Relaxed structures: In0.3125Ga0.6875As0.125Sb0.875/AlAs0.3125Sb0.6875 on GaSb(001)

Each layer is strained to the substrate's lattice, and an alloy is one quasirandom cell.

A superlattice of the two layers (Al24As12Ga15In9Sb36), relaxed in r2SCAN:
96
Lattice="8.6394 0 0 0 8.6394 0 0 0 36.4937" pbc="T T T"
Ga 8.629 4.384 0.602
Ga 4.328 4.44 0.7
Ga 4.342 8.516 0.749
In 8.609 8.585 0.704
Sb 2.13 4.381 2.138
Sb 6.503 4.447 2.243
Sb 2.243 8.582 2.288
Sb 6.388 8.495 2.388
In 2.143 2.21 3.85
In 6.494 2.183 3.888
In 2.22 6.425 4.018
Ga 6.415 6.439 4.034
As 4.398 6.388 5.512
Sb 0.02 2.132 5.646
Sb 4.301 2.256 5.563
Sb 8.567 6.484 5.62
Ga 4.33 4.43 7.014
Ga 8.631 4.318 7.118
In 4.249 8.543 7.087
Ga 0.082 8.62 7.205
Sb 6.445 4.334 8.595
Sb 2.191 4.35 8.577
As 2.095 8.62 8.675
Sb 6.547 8.632 8.699
Ga 2.164 2.099 10.071
Ga 6.457 2.195 10.145
Ga 2.15 6.551 10.078
Ga 6.47 6.45 10.16
Sb 8.633 2.25 11.641
Sb 0.007 6.404 11.612
Sb 4.295 6.494 11.649
Sb 4.31 2.147 11.67
Ga 4.314 4.331 13.189
Ga 4.328 8.63 13.201
Ga 8.628 4.36 13.251
In 8.603 8.618 13.268
Sb 2.178 4.342 14.72
Sb 6.438 4.417 14.805
Sb 2.268 8.621 14.794
Sb 6.342 8.536 14.88
In 2.185 2.182 16.447
In 6.45 2.162 16.464
In 2.293 6.459 16.522
Ga 6.334 6.478 16.527
Sb 8.555 6.504 17.998
As 4.398 6.491 18.133
Sb 0.01 2.126 18.164
Sb 4.306 2.154 18.222
Al 8.625 4.373 19.552
Al 4.341 4.451 19.557
Al 4.248 8.52 19.635
Al 0.085 8.57 19.667
Sb 2.154 4.376 21.062
Sb 6.495 4.365 21.112
As 2.162 8.564 21.07
Sb 6.489 8.591 21.14
Al 2.085 2.054 22.427
Al 6.589 2.174 22.592
Al 2.151 6.564 22.588
Al 6.494 6.462 22.724
As 0.066 2.162 23.923
Sb 4.286 2.161 23.944
As 0.047 6.478 23.98
As 4.281 6.469 23.969
Al 0.024 0.005 25.252
Al 0.118 4.321 25.318
Al 4.312 8.533 25.341
Al 4.203 4.415 25.401
As 2.14 4.337 26.804
Sb 6.499 4.331 26.816
Sb 2.143 8.632 26.833
Sb 6.51 8.628 26.811
Al 2.157 2.277 28.235
Al 2.142 6.371 28.255
Al 6.486 2.146 28.357
Al 6.504 6.494 28.38
Sb 4.276 2.149 29.843
Sb 0.047 2.158 29.862
Sb 0.051 6.48 29.872
Sb 4.277 6.489 29.854
Al 0.013 4.327 31.388
Al 4.311 4.311 31.367
Al 0.143 8.628 31.438
Al 4.178 0.007 31.452
Sb 6.493 8.632 32.85
Sb 2.17 4.316 32.923
Sb 6.474 4.329 32.889
As 2.145 8.632 32.944
Al 2.074 2.067 34.366
Al 6.589 2.154 34.385
Al 6.46 6.489 34.425
Al 2.174 6.559 34.379
As 0.002 6.421 35.652
Sb 4.341 2.131 35.821
As 0.002 2.221 35.763
As 4.313 6.507 35.758
